Relaxed structures from a DFT study of one Pd atom on free-standing graphene with a divacancy

They can include metastable forms and reference structures, such as a clean host or a free molecule. Learned potentials proposed many of the starting structures, and made any amorphous part.

A slab (C70Pd), relaxed in r2SCAN+rVV10:
71
Lattice="14.7285 0 0 -7.3642 12.7552 0 0 0 14" pbc="T T F"
C 4.307 4.612 6.536
C 1.838 6.037 6.537
C 4.295 6.023 6.516
C 3.066 6.733 6.517
C 5.523 6.718 6.535
C 3.054 8.144 6.536
C 6.751 0.356 6.641
C 4.31 1.784 6.65
C 6.764 1.771 6.621
C 3.099 2.513 6.646
C 5.54 2.484 6.599
C 7.996 2.472 6.631
C 0.624 3.941 6.647
C 3.084 3.922 6.573
C 5.536 3.896 6.558
C 7.992 3.889 6.607
C 1.852 4.633 6.573
C 6.765 4.597 6.564
C 9.221 4.594 6.631
C -3.07 6.026 6.642
C -0.621 6.041 6.601
C 6.758 6.012 6.558
C 9.212 6.011 6.621
C -1.85 6.745 6.622
C 0.604 6.744 6.56
C 7.983 6.714 6.599
C 10.431 6.73 6.642
C 5.509 8.123 6.572
C 7.974 8.13 6.648
C -1.86 8.162 6.631
C 0.596 8.159 6.566
C 4.278 8.834 6.572
C 6.737 8.814 6.644
C -0.631 8.867 6.608
C 1.825 8.86 6.559
C 4.263 10.243 6.645
C -0.634 10.284 6.631
C 1.821 10.271 6.6
C 0.597 10.985 6.622
C 3.051 10.972 6.649
C 0.61 12.4 6.642
C 9.21 0.347 6.674
C 4.292 0.37 6.713
C 9.221 1.76 6.679
C 10.462 2.463 6.721
C -1.828 3.903 6.714
C 10.45 3.888 6.679
C -0.613 4.626 6.651
C 11.668 4.605 6.675
C -4.307 8.151 6.674
C -3.088 8.868 6.679
C 9.19 8.853 6.712
C -3.1 10.293 6.72
C -1.86 10.995 6.679
C -1.849 12.409 6.675
C 3.07 12.386 6.712
C 11.679 0.325 6.822
C 1.883 1.821 6.772
C 11.683 1.758 6.811
C 0.633 2.543 6.772
C 12.921 2.478 6.824
C 6.728 10.213 6.769
C -5.56 10.278 6.821
C 5.478 10.935 6.769
C -4.321 10.998 6.811
C -4.317 12.43 6.823
C 1.884 0.443 6.937
C -0.561 1.854 6.937
C 7.922 10.901 6.933
C 5.478 12.313 6.934
Pd 14.727 -0.001 7.484
